Relaxed surfaces of Rh3Pt4P10As4 (P21/c)

Miller indices refer to the conventional cell with roughly a = 20.0 Å, b = 5.8 Å, c = 5.8 Å, beta = 93.9°. A slab's termination, or an adsorbate's site, needn't be the most stable one. Unless it was free, the lattice is the bulk crystal's, which may come from another functional.

A (100) slab (8 As, 20 P, 8 Pt and 6 Rh atoms), relaxed in r2SCAN with the first 20 atoms held:
42
Lattice="5.8206 0 0 0 5.8236 0 0 0 32.6181" pbc="T T F"
As 5.217 0.686 5.95
As 2.306 2.226 5.95
Pt 0.088 2.939 6.768
Pt 2.998 5.796 6.768
P 3.659 3.545 7.239
P 0.749 5.19 7.239
P 3.596 0.68 8.92
P 0.686 2.232 8.92
Rh 0 0 9.44
Rh 2.91 2.912 9.44
P 5.177 3.57 10.041
P 2.267 5.166 10.041
P 5.12 0.653 11.595
P 2.209 2.259 11.595
Pt 2.892 0.054 12.259
Pt 5.802 2.858 12.259
As 3.514 3.557 12.961
As 0.604 5.179 12.961
As 3.532 0.662 14.615
As 0.621 2.25 14.615
Pt 2.895 2.959 15.329
Pt 5.805 5.777 15.329
P 5.13 3.567 15.95
P 2.219 5.168 15.95
P 5.195 0.671 17.55
P 2.284 2.241 17.55
Rh 0.025 2.913 18.185
Rh 2.935 5.823 18.185
P 3.664 3.638 18.561
P 0.754 5.097 18.561
P 3.703 0.739 20.256
P 0.793 2.172 20.256
Rh 1.526 0.002 20.641
Rh 4.436 2.91 20.641
P 2.192 3.574 21.261
P 5.102 5.162 21.261
P 2.093 0.639 22.924
P 5.003 2.273 22.924
Pt 4.354 0.013 23.35
Pt 1.443 2.899 23.35
As 3.621 3.606 24.213
As 0.71 5.129 24.213

A (100) slab (8 As, 20 P, 8 Pt and 6 Rh atoms), relaxed in r2SCAN with the first 22 atoms held:
42
Lattice="5.8206 0 0 0 5.8236 0 0 0 32.6181" pbc="T T F"
As 3.65 3.605 5.915
As 0.74 5.13 5.915
Pt 4.383 0.013 6.78
Pt 1.472 2.899 6.78
P 2.122 0.639 7.206
P 5.032 2.273 7.206
P 2.223 3.576 8.867
P 5.133 5.16 8.867
Rh 4.467 2.915 9.489
Rh 1.556 5.821 9.489
P 3.735 0.732 9.876
P 0.824 2.18 9.876
P 3.667 3.644 11.547
P 0.756 5.092 11.547
Rh 2.935 0.003 11.934
Rh 0.024 2.909 11.934
P 5.196 0.67 12.561
P 2.286 2.242 12.561
P 5.13 3.566 14.163
P 2.22 5.17 14.163
Pt 2.896 2.962 14.786
Pt 5.806 5.773 14.786
As 3.533 0.664 15.5
As 0.623 2.248 15.5
As 3.513 3.567 17.152
As 0.602 5.168 17.152
Pt 2.885 0.055 17.853
Pt 5.796 2.857 17.853
P 5.113 0.657 18.493
P 2.203 2.254 18.493
P 5.132 3.59 20.059
P 2.221 5.145 20.059
Rh 5.79 0.005 20.662
Rh 2.88 2.907 20.662
P 3.558 0.671 21.173
P 0.648 2.241 21.173
P 3.629 3.545 22.862
P 0.719 5.191 22.862
Pt 0.057 2.941 23.331
Pt 2.968 5.794 23.331
As 5.186 0.687 24.146
As 2.275 2.225 24.146

A (100) slab with H added as an adsorbate (16 As, 1 H, 40 P, 16 Pt and 12 Rh atoms), relaxed in r2SCAN with the first 44 atoms held:
85
Lattice="5.8206 5.8236 0 -5.8206 5.8236 0 0 0 32.6181" pbc="T T F"
As -2.171 3.605 5.915
As -5.081 5.13 5.915
As 0.74 5.13 5.915
As -2.171 9.429 5.915
Pt 1.472 2.899 6.78
Pt -1.438 5.837 6.78
Pt 4.383 5.837 6.78
Pt 1.472 8.722 6.78
P -0.788 2.273 7.206
P -3.699 6.463 7.206
P 2.122 6.463 7.206
P -0.788 8.097 7.206
P 2.223 3.576 8.867
P -0.687 5.16 8.867
P 5.133 5.16 8.867
P 2.223 9.399 8.867
Rh -1.354 2.915 9.489
Rh -4.264 5.821 9.489
Rh 1.556 5.821 9.489
Rh -1.354 8.738 9.489
P 0.824 2.18 9.876
P -2.086 6.556 9.876
P 3.735 6.556 9.876
P 0.824 8.003 9.876
P -2.154 3.644 11.547
P -5.064 5.092 11.547
P 0.756 5.092 11.547
P -2.154 9.467 11.547
Rh 0.024 2.909 11.934
Rh -2.886 5.827 11.934
Rh 2.935 5.827 11.934
Rh 0.024 8.733 11.934
P -0.624 0.67 12.561
P -0.624 6.494 12.561
P -3.535 8.066 12.561
P 2.286 8.066 12.561
P -0.69 3.566 14.163
P -3.601 5.17 14.163
P 2.22 5.17 14.163
P -0.69 9.389 14.163
Pt -2.925 2.962 14.786
Pt 2.896 2.962 14.786
Pt -0.014 5.773 14.786
Pt -0.014 11.597 14.786
As 0.623 2.248 15.5
As -2.287 6.487 15.5
As 3.532 6.486 15.502
As 0.622 8.072 15.5
As -2.307 3.566 17.15
As 3.511 3.564 17.155
As 0.603 5.169 17.151
As 0.601 10.993 17.152
Pt -0.025 2.856 17.849
Pt -2.936 5.877 17.852
Pt 2.886 5.878 17.857
Pt -0.024 8.679 17.853
P 2.204 2.252 18.504
P -0.708 6.481 18.493
P 5.112 6.481 18.496
P 2.203 8.079 18.493
P -0.691 3.595 20.053
P -3.604 5.152 20.061
P 2.218 5.152 20.067
P -0.69 9.411 20.058
Rh 2.878 2.908 20.682
Rh -0.035 5.831 20.663
Rh 5.787 5.833 20.665
Rh 2.878 8.735 20.66
P 0.652 2.257 21.167
P -2.259 6.496 21.173
P 3.554 6.499 21.183
P 0.647 8.074 21.185
P -2.224 3.552 22.848
P -2.197 9.42 22.83
P -5.14 5.191 22.869
P 0.687 5.206 22.877
Pt 0.026 8.775 23.349
Pt -0.001 2.948 23.353
Pt -2.875 5.766 23.35
Pt 2.94 5.816 23.351
As -3.578 8.051 24.04
As -0.667 0.69 24.188
As -0.669 6.511 24.168
As 2.24 8.063 24.16
H -3.328 8.306 25.518

A (100) slab with H added as an adsorbate (16 As, 1 H, 40 P, 16 Pt and 12 Rh atoms), relaxed in r2SCAN with the first 40 atoms held:
85
Lattice="5.8206 5.8236 0 -5.8206 5.8236 0 0 0 32.6181" pbc="T T F"
As -0.604 0.686 5.95
As -0.604 6.51 5.95
As -3.514 8.049 5.95
As 2.306 8.049 5.95
Pt 0.088 2.939 6.768
Pt -2.823 5.796 6.768
Pt 2.998 5.796 6.768
Pt 0.088 8.763 6.768
P -2.162 3.545 7.239
P -5.072 5.19 7.239
P 0.749 5.19 7.239
P -2.162 9.369 7.239
P 0.686 2.232 8.92
P -2.225 6.504 8.92
P 3.596 6.504 8.92
P 0.686 8.056 8.92
Rh 0 0 9.44
Rh -2.91 2.912 9.44
Rh 2.91 2.912 9.44
Rh 0 5.824 9.44
P -0.644 3.57 10.041
P -3.554 5.166 10.041
P 2.267 5.166 10.041
P -0.644 9.393 10.041
P 2.209 2.259 11.595
P -0.701 6.476 11.595
P 5.12 6.476 11.595
P 2.209 8.083 11.595
Pt -0.019 2.858 12.259
Pt -2.929 5.878 12.259
Pt 2.892 5.878 12.259
Pt -0.019 8.681 12.259
As -2.307 3.557 12.961
As 3.514 3.557 12.961
As 0.604 5.179 12.961
As 0.604 11.003 12.961
As 0.621 2.25 14.615
As -2.289 6.485 14.615
As 3.532 6.485 14.615
As 0.621 8.074 14.615
Pt -2.927 2.957 15.33
Pt 2.894 2.958 15.332
Pt -0.016 5.777 15.331
Pt -0.018 11.6 15.33
P -0.692 3.567 15.947
P -3.603 5.166 15.946
P -0.692 9.391 15.949
P 2.218 5.168 15.951
P -0.632 0.671 17.55
P -0.629 6.495 17.549
P -3.54 8.064 17.549
P 2.278 8.061 17.55
Rh 0.02 2.912 18.185
Rh -2.892 5.823 18.181
Rh 2.924 5.82 18.201
Rh 0.021 8.736 18.188
P -2.162 3.635 18.558
P -5.072 5.096 18.557
P 0.743 5.093 18.571
P -2.161 9.459 18.566
P -2.119 6.573 20.236
P 0.793 2.174 20.253
P 3.71 6.559 20.253
P 0.795 8 20.259
Rh -1.383 2.91 20.639
Rh -4.289 5.829 20.635
Rh -1.378 8.735 20.646
Rh 1.523 5.822 20.672
P -0.733 5.166 21.222
P 2.203 3.57 21.257
P 5.111 5.158 21.264
P 2.197 9.404 21.253
P -0.778 2.26 22.924
P -3.695 6.445 22.901
P 2.172 6.516 22.911
P -0.784 8.102 22.94
Pt 1.494 2.852 23.376
Pt -1.465 5.84 23.377
Pt 4.39 5.833 23.37
Pt 1.477 8.737 23.366
As 0.763 5.116 24.06
As -2.158 3.603 24.239
As -5.072 5.132 24.235
As -2.154 9.42 24.244
H 1.021 5.425 25.521

A (100) slab with S added as an adsorbate (16 As, 40 P, 16 Pt, 12 Rh and 1 S atoms), relaxed in r2SCAN with the first 44 atoms held:
85
Lattice="5.8206 5.8236 0 -5.8206 5.8236 0 0 0 32.6181" pbc="T T F"
As -2.171 3.605 5.915
As -5.081 5.13 5.915
As 0.74 5.13 5.915
As -2.171 9.429 5.915
Pt 1.472 2.899 6.78
Pt -1.438 5.837 6.78
Pt 4.383 5.837 6.78
Pt 1.472 8.722 6.78
P -0.788 2.273 7.206
P -3.699 6.463 7.206
P 2.122 6.463 7.206
P -0.788 8.097 7.206
P 2.223 3.576 8.867
P -0.687 5.16 8.867
P 5.133 5.16 8.867
P 2.223 9.399 8.867
Rh -1.354 2.915 9.489
Rh -4.264 5.821 9.489
Rh 1.556 5.821 9.489
Rh -1.354 8.738 9.489
P 0.824 2.18 9.876
P -2.086 6.556 9.876
P 3.735 6.556 9.876
P 0.824 8.003 9.876
P -2.154 3.644 11.547
P -5.064 5.092 11.547
P 0.756 5.092 11.547
P -2.154 9.467 11.547
Rh 0.024 2.909 11.934
Rh -2.886 5.827 11.934
Rh 2.935 5.827 11.934
Rh 0.024 8.733 11.934
P -0.624 0.67 12.561
P -0.624 6.494 12.561
P -3.535 8.066 12.561
P 2.286 8.066 12.561
P -0.69 3.566 14.163
P -3.601 5.17 14.163
P 2.22 5.17 14.163
P -0.69 9.389 14.163
Pt -2.925 2.962 14.786
Pt 2.896 2.962 14.786
Pt -0.014 5.773 14.786
Pt -0.014 11.597 14.786
As 0.623 2.25 15.501
As -2.286 6.488 15.498
As 3.531 6.485 15.503
As 0.624 8.071 15.498
As -2.306 3.564 17.146
As 0.599 10.988 17.147
As 3.51 3.562 17.154
As 0.602 5.165 17.156
Pt -2.938 5.87 17.843
Pt -0.028 2.856 17.851
Pt 2.88 5.876 17.857
Pt -0.025 8.674 17.85
P 2.197 2.247 18.494
P -0.702 6.472 18.512
P 5.109 6.479 18.489
P 2.205 8.073 18.489
P -3.614 5.131 20.028
P -0.697 9.402 20.047
P -0.699 3.583 20.075
P 2.21 5.153 20.08
Rh 2.863 2.904 20.674
Rh -0.045 5.84 20.723
Rh 5.777 5.824 20.653
Rh 2.885 8.719 20.661
P -2.289 6.486 21.121
P 0.642 2.234 21.179
P 3.559 6.483 21.191
P 0.656 8.069 21.166
P -5.162 5.178 22.843
P -2.188 9.411 22.792
P -2.229 3.476 22.874
P 0.721 5.095 22.904
Pt -2.922 5.731 23.234
Pt 0.036 8.804 23.32
Pt -0.003 2.89 23.419
Pt 2.923 5.772 23.368
As -0.784 6.593 23.913
As -3.492 7.971 24.04
As 5.126 6.471 24.198
As 2.214 8.015 24.193
S -2.274 7.319 25.823

A (100) slab with S added as an adsorbate (16 As, 40 P, 16 Pt, 12 Rh and 1 S atoms), relaxed in r2SCAN with the first 40 atoms held:
85
Lattice="5.8206 5.8236 0 -5.8206 5.8236 0 0 0 32.6181" pbc="T T F"
As -0.604 0.686 5.95
As -0.604 6.51 5.95
As -3.514 8.049 5.95
As 2.306 8.049 5.95
Pt 0.088 2.939 6.768
Pt -2.823 5.796 6.768
Pt 2.998 5.796 6.768
Pt 0.088 8.763 6.768
P -2.162 3.545 7.239
P -5.072 5.19 7.239
P 0.749 5.19 7.239
P -2.162 9.369 7.239
P 0.686 2.232 8.92
P -2.225 6.504 8.92
P 3.596 6.504 8.92
P 0.686 8.056 8.92
Rh 0 0 9.44
Rh -2.91 2.912 9.44
Rh 2.91 2.912 9.44
Rh 0 5.824 9.44
P -0.644 3.57 10.041
P -3.554 5.166 10.041
P 2.267 5.166 10.041
P -0.644 9.393 10.041
P 2.209 2.259 11.595
P -0.701 6.476 11.595
P 5.12 6.476 11.595
P 2.209 8.083 11.595
Pt -0.019 2.858 12.259
Pt -2.929 5.878 12.259
Pt 2.892 5.878 12.259
Pt -0.019 8.681 12.259
As -2.307 3.557 12.961
As 3.514 3.557 12.961
As 0.604 5.179 12.961
As 0.604 11.003 12.961
As 0.621 2.25 14.615
As -2.289 6.485 14.615
As 3.532 6.485 14.615
As 0.621 8.074 14.615
Pt -2.926 2.959 15.329
Pt 2.894 2.959 15.327
Pt -0.015 5.777 15.331
Pt -0.017 11.6 15.327
P -3.602 5.167 15.95
P -0.691 9.392 15.947
P -0.69 3.569 15.95
P 2.22 5.17 15.952
P -0.627 0.67 17.548
P -3.536 8.064 17.544
P -0.626 6.491 17.553
P 2.288 8.065 17.553
Rh 0.026 2.913 18.187
Rh -2.885 5.822 18.186
Rh 2.936 5.824 18.189
Rh 0.022 8.734 18.183
P -2.159 9.47 18.545
P -2.152 3.641 18.567
P -5.066 5.091 18.553
P 0.751 5.097 18.576
P 0.796 2.162 20.244
P 0.8 7.987 20.244
P -2.116 6.553 20.252
P 3.697 6.561 20.277
Rh -4.293 5.816 20.632
Rh -1.381 8.741 20.619
Rh -1.376 2.909 20.65
Rh 1.522 5.812 20.65
P 2.196 3.569 21.226
P 2.206 9.399 21.25
P -0.744 5.152 21.325
P 5.115 5.171 21.278
P -0.649 8.082 22.796
P -0.76 2.308 22.924
P -3.648 6.456 22.874
P 2.205 6.467 22.936
Pt 1.514 2.89 23.342
Pt 4.475 5.875 23.428
Pt 1.555 8.742 23.366
Pt -1.365 5.937 23.471
As -2.057 9.262 24.11
As -2.105 3.626 24.284
As 0.877 5.143 24.3
As -4.973 5.152 24.256
S -1.837 7.486 25.483

A (100) slab with S added as an adsorbate (16 As, 40 P, 16 Pt, 12 Rh and 1 S atoms), relaxed in r2SCAN with the first 44 atoms held:
85
Lattice="5.8206 5.8236 0 -5.8206 5.8236 0 0 0 32.6181" pbc="T T F"
As -2.171 3.605 5.915
As -5.081 5.13 5.915
As 0.74 5.13 5.915
As -2.171 9.429 5.915
Pt 1.472 2.899 6.78
Pt -1.438 5.837 6.78
Pt 4.383 5.837 6.78
Pt 1.472 8.722 6.78
P -0.788 2.273 7.206
P -3.699 6.463 7.206
P 2.122 6.463 7.206
P -0.788 8.097 7.206
P 2.223 3.576 8.867
P -0.687 5.16 8.867
P 5.133 5.16 8.867
P 2.223 9.399 8.867
Rh -1.354 2.915 9.489
Rh -4.264 5.821 9.489
Rh 1.556 5.821 9.489
Rh -1.354 8.738 9.489
P 0.824 2.18 9.876
P -2.086 6.556 9.876
P 3.735 6.556 9.876
P 0.824 8.003 9.876
P -2.154 3.644 11.547
P -5.064 5.092 11.547
P 0.756 5.092 11.547
P -2.154 9.467 11.547
Rh 0.024 2.909 11.934
Rh -2.886 5.827 11.934
Rh 2.935 5.827 11.934
Rh 0.024 8.733 11.934
P -0.624 0.67 12.561
P -0.624 6.494 12.561
P -3.535 8.066 12.561
P 2.286 8.066 12.561
P -0.69 3.566 14.163
P -3.601 5.17 14.163
P 2.22 5.17 14.163
P -0.69 9.389 14.163
Pt -2.925 2.962 14.786
Pt 2.896 2.962 14.786
Pt -0.014 5.773 14.786
Pt -0.014 11.597 14.786
As 0.621 2.249 15.505
As -2.288 6.487 15.499
As 3.534 6.487 15.5
As 0.622 8.074 15.501
As -2.307 3.566 17.151
As 3.507 3.562 17.158
As 0.602 5.17 17.152
As 0.602 10.995 17.153
Pt -2.938 5.881 17.847
Pt 2.89 5.878 17.849
Pt -0.024 2.855 17.864
Pt -0.028 8.684 17.852
P 2.196 2.254 18.515
P -0.714 6.49 18.481
P 5.117 6.479 18.503
P 2.201 8.077 18.489
P -0.676 3.573 20.07
P -3.592 5.143 20.06
P 2.232 5.141 20.05
P -0.691 9.406 20.075
Rh -0.015 5.83 20.634
Rh 2.881 2.894 20.679
Rh 5.794 5.818 20.672
Rh 2.888 8.725 20.662
P -2.247 6.484 21.169
P 3.569 6.49 21.169
P 0.661 8.065 21.189
P 0.62 2.239 21.278
P 0.755 5.177 22.71
P -2.216 3.54 22.834
P -5.141 5.182 22.868
P -2.182 9.367 22.88
Pt -2.884 5.775 23.327
Pt 2.963 5.791 23.335
Pt 0.061 8.773 23.402
Pt 0.041 3.033 23.456
As -0.612 6.307 24.103
As -0.662 0.686 24.183
As -3.53 8.043 24.154
As 2.284 8.049 24.154
S -0.378 4.584 25.518

A (100) slab (16 As, 40 P, 16 Pt and 12 Rh atoms), relaxed in r2SCAN with the first 44 atoms held:
84
Lattice="5.8206 5.8236 0 -5.8206 5.8236 0 0 0 32.6181" pbc="T T F"
As -2.171 3.605 5.915
As -5.081 5.13 5.915
As 0.74 5.13 5.915
As -2.171 9.429 5.915
Pt 1.472 2.899 6.78
Pt -1.438 5.837 6.78
Pt 4.383 5.837 6.78
Pt 1.472 8.722 6.78
P -0.788 2.273 7.206
P -3.699 6.463 7.206
P 2.122 6.463 7.206
P -0.788 8.097 7.206
P 2.223 3.576 8.867
P -0.687 5.16 8.867
P 5.133 5.16 8.867
P 2.223 9.399 8.867
Rh -1.354 2.915 9.489
Rh -4.264 5.821 9.489
Rh 1.556 5.821 9.489
Rh -1.354 8.738 9.489
P 0.824 2.18 9.876
P -2.086 6.556 9.876
P 3.735 6.556 9.876
P 0.824 8.003 9.876
P -2.154 3.644 11.547
P -5.064 5.092 11.547
P 0.756 5.092 11.547
P -2.154 9.467 11.547
Rh 0.024 2.909 11.934
Rh -2.886 5.827 11.934
Rh 2.935 5.827 11.934
Rh 0.024 8.733 11.934
P -0.624 0.67 12.561
P -0.624 6.494 12.561
P -3.535 8.066 12.561
P 2.286 8.066 12.561
P -0.69 3.566 14.163
P -3.601 5.17 14.163
P 2.22 5.17 14.163
P -0.69 9.389 14.163
Pt -2.925 2.962 14.786
Pt 2.896 2.962 14.786
Pt -0.014 5.773 14.786
Pt -0.014 11.597 14.786
As 0.623 2.249 15.501
As -2.289 6.486 15.502
As 3.535 6.488 15.498
As 0.624 8.07 15.498
As 3.515 3.567 17.145
As 0.605 5.166 17.146
As 0.607 10.992 17.145
As -2.305 3.568 17.164
Pt 2.89 5.879 17.85
Pt -0.024 8.685 17.846
Pt -0.029 2.854 17.854
Pt -2.935 5.874 17.856
P 2.205 2.255 18.492
P -0.71 6.481 18.476
P 5.12 6.483 18.482
P 2.207 8.078 18.517
P 2.203 5.142 20.04
P -0.71 9.439 20.027
P -0.689 3.575 20.073
P -3.614 5.157 20.08
Rh -0.045 5.824 20.638
Rh 2.877 2.92 20.653
Rh 5.793 5.834 20.652
Rh 2.844 8.691 20.758
P 3.58 6.454 21.13
P 0.583 8.049 21.115
P 0.665 2.253 21.197
P -2.266 6.512 21.171
P -2.072 3.76 22.824
P 0.666 5.22 22.848
P 3.537 3.544 22.888
P -5.166 5.25 22.88
Pt 2.939 5.782 23.297
Pt -2.888 5.883 23.347
Pt -0.047 8.81 23.287
Pt 0.049 2.965 23.357
As 2.243 8.097 23.452
As -0.705 0.718 24.183
As -0.664 6.566 24.204
As 2.213 2.249 24.259
